Relaxed surfaces of Ti4SiBi2 (I4/mcm)

Miller indices refer to the conventional cell with roughly a = 10.7 Å, c = 5.0 Å. A slab's termination, or an adsorbate's site, needn't be the most stable one. Unless it was free, the lattice is the bulk crystal's, which may come from another functional.

A (110) slab (16 Bi, 8 Si and 32 Ti atoms), relaxed in r2SCAN:
56
Lattice="4.9216 0 0 0 14.8981 0 0 0 29.5981" pbc="T T F"
Bi 0 1.216 7.339
Bi 0 6.233 7.337
Ti 2.461 0.835 8.939
Ti 2.461 6.61 8.934
Ti 0 8.36 9.107
Ti 0 13.99 9.112
Bi 0 11.175 9.173
Bi 2.461 3.723 9.321
Ti 0 2.099 10.194
Ti 0 5.349 10.192
Ti 2.461 9.544 10.197
Ti 2.461 12.805 10.2
Si 1.243 0.011 11.122
Si 3.679 0.011 11.122
Si 1.242 7.438 11.117
Si 3.679 7.438 11.117
Ti 2.461 2.122 11.948
Ti 2.461 5.327 11.943
Ti 0 9.558 11.88
Ti 0 12.789 11.886
Bi 0 3.725 12.692
Bi 2.461 11.173 12.668
Ti 0 0.873 13.215
Ti 0 6.578 13.211
Ti 2.461 8.291 13.213
Ti 2.461 14.056 13.219
Bi 2.461 1.661 14.822
Bi 2.461 5.789 14.817
Bi 0 9.11 14.776
Bi 0 13.238 14.781
Ti 0 0.841 16.385
Ti 0 6.607 16.38
Ti 2.461 8.322 16.383
Ti 2.461 14.027 16.388
Bi 0 3.724 16.93
Bi 2.461 11.174 16.906
Ti 2.461 2.109 17.718
Ti 2.461 5.339 17.712
Ti 0 9.571 17.65
Ti 0 12.776 17.655
Si 1.218 7.461 18.476
Si 3.703 7.461 18.476
Si 1.218 14.887 18.482
Si 3.703 14.887 18.482
Ti 0 2.095 19.401
Ti 0 5.356 19.398
Ti 2.461 9.548 19.404
Ti 2.461 12.798 19.406
Bi 0 11.172 20.277
Bi 2.461 3.726 20.425
Ti 2.461 0.911 20.491
Ti 2.461 6.54 20.486
Ti 0 8.284 20.659
Ti 0 14.059 20.664
Bi 2.461 8.665 22.259
Bi 2.461 13.682 22.261

A (110) slab (16 Bi, 8 Si and 32 Ti atoms), relaxed in r2SCAN with the first 24 atoms held:
56
Lattice="4.9216 0 0 0 14.8981 0 0 0 27.971" pbc="T T F"
Bi 0 3.725 11.079
Bi 2.461 11.174 11.079
Ti 0 0.861 11.545
Ti 0 6.588 11.545
Ti 2.461 8.31 11.545
Ti 2.461 14.037 11.545
Bi 2.461 1.631 13.172
Bi 2.461 5.818 13.172
Bi 0 9.08 13.172
Bi 0 13.267 13.172
Ti 0 0.861 14.799
Ti 0 6.588 14.799
Ti 2.461 8.31 14.799
Ti 2.461 14.037 14.799
Bi 0 3.725 15.265
Bi 2.461 11.174 15.265
Ti 2.461 2.097 16.035
Ti 2.461 5.352 16.035
Ti 0 9.546 16.035
Ti 0 12.801 16.035
Si 1.23 0 16.896
Si 3.691 0 16.896
Si 1.23 7.449 16.896
Si 3.691 7.449 16.896
Ti 2.461 0.831 7.437
Ti 2.461 6.619 7.437
Ti 0 8.28 7.437
Ti 0 14.068 7.437
Bi 2.461 3.725 7.521
Bi 0 11.174 7.521
Ti 0 2.056 8.547
Ti 0 5.393 8.547
Ti 2.461 9.505 8.547
Ti 2.461 12.842 8.547
Si 1.23 0 9.482
Si 3.691 0 9.482
Si 1.23 7.449 9.482
Si 3.691 7.449 9.482
Ti 2.461 2.124 10.233
Ti 2.461 5.325 10.233
Ti 0 9.573 10.233
Ti 0 12.774 10.233
Ti 0 2.092 17.762
Ti 0 5.357 17.762
Ti 2.461 9.541 17.762
Ti 2.461 12.806 17.762
Bi 2.461 3.725 18.61
Bi 0 11.174 18.61
Ti 2.461 0.907 18.963
Ti 2.461 6.542 18.963
Ti 0 8.356 18.963
Ti 0 13.991 18.963
Bi 0 1.459 20.618
Bi 0 5.99 20.618
Bi 2.461 8.909 20.618
Bi 2.461 13.439 20.618

A (110) slab (16 Bi, 8 Si and 32 Ti atoms), relaxed in RPBE:
56
Lattice="4.9885 0 0 0 15.0533 0 0 0 29.7533" pbc="T T F"
Bi 0 8.733 7.381
Bi 0 13.847 7.381
Ti 2.494 8.373 9.038
Ti 2.494 14.207 9.038
Ti 0 0.935 9.17
Bi 0 3.763 9.18
Ti 0 6.591 9.17
Bi 2.494 11.29 9.301
Ti 2.494 2.087 10.299
Ti 2.494 5.439 10.299
Ti 0 9.654 10.268
Ti 0 12.926 10.268
Si 1.249 7.544 11.188
Si 3.739 7.544 11.188
Si 1.249 15.036 11.188
Si 3.739 15.036 11.188
Ti 0 2.139 11.919
Ti 0 5.387 11.919
Ti 2.494 9.685 11.954
Ti 2.494 12.895 11.954
Bi 2.494 3.763 12.76
Bi 0 11.29 12.792
Ti 2.494 0.86 13.282
Ti 2.494 6.667 13.282
Ti 0 8.421 13.287
Ti 0 14.159 13.287
Bi 0 1.697 14.863
Bi 0 5.83 14.863
Bi 2.494 9.224 14.89
Bi 2.494 13.356 14.89
Ti 2.494 0.894 16.466
Ti 2.494 6.633 16.466
Ti 0 8.387 16.471
Ti 0 14.193 16.471
Bi 2.494 3.763 16.961
Bi 0 11.29 16.993
Ti 0 2.158 17.8
Ti 0 5.368 17.8
Ti 2.494 9.666 17.835
Ti 2.494 12.914 17.835
Si 1.245 0.018 18.565
Si 3.743 0.018 18.565
Si 1.245 7.509 18.565
Si 3.743 7.509 18.565
Ti 2.494 2.127 19.485
Ti 2.494 5.399 19.485
Ti 0 9.614 19.455
Ti 0 12.966 19.455
Bi 0 3.763 20.452
Ti 2.494 8.462 20.583
Bi 2.494 11.29 20.574
Ti 2.494 14.118 20.583
Ti 0 0.847 20.716
Ti 0 6.68 20.716
Bi 2.494 1.206 22.372
Bi 2.494 6.321 22.372

A (110) slab with H added as an adsorbate (32 Bi, 1 H, 16 Si and 64 Ti atoms), relaxed in RPBE with the first 60 atoms held:
113
Lattice="9.977 0 0 0 15.0533 0 0 0 29.7533" pbc="T T F"
Bi 0 8.733 6.131
Bi 4.989 8.733 6.131
Bi 0 13.847 6.131
Bi 4.989 13.847 6.131
Ti 2.494 8.373 7.788
Ti 7.483 8.373 7.788
Ti 2.494 14.207 7.788
Ti 7.483 14.207 7.788
Ti 0 0.935 7.92
Ti 4.989 0.935 7.92
Bi 0 3.763 7.93
Bi 4.989 3.763 7.93
Ti 0 6.591 7.92
Ti 4.989 6.591 7.92
Bi 2.494 11.29 8.051
Bi 7.483 11.29 8.051
Ti 2.494 2.087 9.049
Ti 7.483 2.087 9.049
Ti 2.494 5.439 9.049
Ti 7.483 5.439 9.049
Ti 0 9.654 9.018
Ti 4.989 9.654 9.018
Ti 0 12.926 9.018
Ti 4.989 12.926 9.018
Si 1.249 7.544 9.938
Si 3.739 7.544 9.938
Si 6.238 7.544 9.938
Si 8.728 7.544 9.938
Si 1.249 15.036 9.938
Si 3.739 15.036 9.938
Si 6.238 15.036 9.938
Si 8.728 15.036 9.938
Ti 0 2.139 10.669
Ti 4.989 2.139 10.669
Ti 0 5.387 10.669
Ti 4.989 5.387 10.669
Ti 2.494 9.685 10.704
Ti 7.483 9.685 10.704
Ti 2.494 12.895 10.704
Ti 7.483 12.895 10.704
Bi 2.494 3.763 11.51
Bi 7.483 3.763 11.51
Bi 0 11.29 11.542
Bi 4.989 11.29 11.542
Ti 2.494 0.86 12.032
Ti 7.483 0.86 12.032
Ti 2.494 6.667 12.032
Ti 7.483 6.667 12.032
Ti 0 8.421 12.037
Ti 4.989 8.421 12.037
Ti 0 14.159 12.037
Ti 4.989 14.159 12.037
Bi 0 1.697 13.613
Bi 4.989 1.697 13.613
Bi 0 5.83 13.613
Bi 4.989 5.83 13.613
Bi 2.494 9.224 13.64
Bi 7.483 9.224 13.64
Bi 2.494 13.356 13.64
Bi 7.483 13.356 13.64
Ti 2.494 0.892 15.217
Ti 7.487 0.891 15.217
Ti 2.51 6.633 15.21
Ti 7.471 6.637 15.217
Ti 4.985 8.391 15.234
Ti 9.973 8.395 15.207
Ti 0.002 14.189 15.227
Ti 4.99 14.197 15.228
Bi 2.495 3.765 15.709
Bi 7.482 3.764 15.699
Bi 4.991 11.292 15.739
Bi 9.975 11.28 15.789
Ti 4.99 2.161 16.54
Ti 4.989 5.385 16.548
Ti 9.97 5.36 16.546
Ti 0.001 2.165 16.554
Ti 2.491 9.671 16.588
Ti 7.479 9.671 16.587
Ti 2.502 12.927 16.579
Ti 7.481 12.925 16.583
Si 1.247 0.023 17.319
Si 3.745 0.028 17.318
Si 6.236 0.028 17.317
Si 8.736 0.022 17.319
Si 1.249 7.495 17.276
Si 3.745 7.521 17.333
Si 6.23 7.524 17.329
Si 8.729 7.509 17.302
Ti 2.488 2.138 18.24
Ti 7.495 2.137 18.232
Ti 2.497 5.402 18.231
Ti 7.48 5.401 18.22
Ti 4.982 9.642 18.211
Ti 0.007 12.969 18.216
Ti 4.991 12.973 18.199
Ti 0.006 9.561 18.284
Bi 4.999 3.757 19.185
Bi 9.974 3.8 19.208
Ti 2.428 8.445 19.335
Ti 7.515 8.481 19.322
Bi 2.536 11.291 19.309
Bi 7.47 11.304 19.324
Ti 2.5 14.119 19.334
Ti 7.484 14.13 19.338
Ti 0.001 0.87 19.468
Ti 4.991 0.857 19.471
Ti 4.99 6.658 19.484
Ti 0.011 6.794 19.47
H 0.491 8.64 19.907
Bi 2.494 1.211 21.121
Bi 7.487 1.221 21.124
Bi 2.552 6.274 21.107
Bi 7.462 6.322 21.101

A (110) slab with H added as an adsorbate (32 Bi, 1 H, 16 Si and 64 Ti atoms), relaxed in RPBE with the first 60 atoms held:
113
Lattice="9.977 0 0 0 15.0533 0 0 0 29.7533" pbc="T T F"
Bi 0 8.733 6.131
Bi 4.989 8.733 6.131
Bi 0 13.847 6.131
Bi 4.989 13.847 6.131
Ti 2.494 8.373 7.788
Ti 7.483 8.373 7.788
Ti 2.494 14.207 7.788
Ti 7.483 14.207 7.788
Ti 0 0.935 7.92
Ti 4.989 0.935 7.92
Bi 0 3.763 7.93
Bi 4.989 3.763 7.93
Ti 0 6.591 7.92
Ti 4.989 6.591 7.92
Bi 2.494 11.29 8.051
Bi 7.483 11.29 8.051
Ti 2.494 2.087 9.049
Ti 7.483 2.087 9.049
Ti 2.494 5.439 9.049
Ti 7.483 5.439 9.049
Ti 0 9.654 9.018
Ti 4.989 9.654 9.018
Ti 0 12.926 9.018
Ti 4.989 12.926 9.018
Si 1.249 7.544 9.938
Si 3.739 7.544 9.938
Si 6.238 7.544 9.938
Si 8.728 7.544 9.938
Si 1.249 15.036 9.938
Si 3.739 15.036 9.938
Si 6.238 15.036 9.938
Si 8.728 15.036 9.938
Ti 0 2.139 10.669
Ti 4.989 2.139 10.669
Ti 0 5.387 10.669
Ti 4.989 5.387 10.669
Ti 2.494 9.685 10.704
Ti 7.483 9.685 10.704
Ti 2.494 12.895 10.704
Ti 7.483 12.895 10.704
Bi 2.494 3.763 11.51
Bi 7.483 3.763 11.51
Bi 0 11.29 11.542
Bi 4.989 11.29 11.542
Ti 2.494 0.86 12.032
Ti 7.483 0.86 12.032
Ti 2.494 6.667 12.032
Ti 7.483 6.667 12.032
Ti 0 8.421 12.037
Ti 4.989 8.421 12.037
Ti 0 14.159 12.037
Ti 4.989 14.159 12.037
Bi 0 1.697 13.613
Bi 4.989 1.697 13.613
Bi 0 5.83 13.613
Bi 4.989 5.83 13.613
Bi 2.494 9.224 13.64
Bi 7.483 9.224 13.64
Bi 2.494 13.356 13.64
Bi 7.483 13.356 13.64
Ti 2.494 0.892 15.216
Ti 7.483 0.892 15.216
Ti 2.517 6.635 15.213
Ti 7.46 6.635 15.213
Ti 0 8.395 15.2
Ti 4.989 8.391 15.245
Ti 0 14.19 15.224
Ti 4.989 14.195 15.229
Bi 2.499 3.764 15.703
Bi 7.478 3.764 15.703
Bi 0 11.287 15.761
Bi 4.989 11.287 15.759
Ti 4.989 2.163 16.542
Ti 0 5.355 16.54
Ti 0 2.165 16.55
Ti 4.989 5.394 16.554
Ti 2.492 9.673 16.585
Ti 7.485 9.673 16.585
Ti 2.5 12.927 16.579
Ti 7.477 12.927 16.579
Si 1.243 0.023 17.316
Si 3.743 0.028 17.318
Si 6.234 0.028 17.318
Si 8.734 0.023 17.316
Si 1.249 7.497 17.278
Si 3.742 7.529 17.345
Si 6.235 7.529 17.345
Si 8.728 7.497 17.278
Ti 2.485 2.137 18.236
Ti 7.492 2.137 18.236
Ti 2.498 5.399 18.224
Ti 7.479 5.399 18.224
Ti 0 9.566 18.239
Ti 4.989 9.635 18.245
Ti 0 12.963 18.199
Ti 4.989 12.977 18.21
Bi 0 3.794 19.203
Bi 4.989 3.76 19.188
Ti 2.405 8.465 19.334
Ti 7.572 8.465 19.334
Bi 2.518 11.298 19.315
Bi 7.459 11.298 19.315
Ti 2.494 14.124 19.334
Ti 7.483 14.124 19.334
Ti 0 6.776 19.45
Ti 0 0.871 19.466
Ti 4.989 0.855 19.472
Ti 4.989 6.671 19.493
H 0 8.653 19.92
Bi 2.492 1.214 21.123
Bi 7.485 1.214 21.123
Bi 2.533 6.295 21.103
Bi 7.444 6.295 21.103
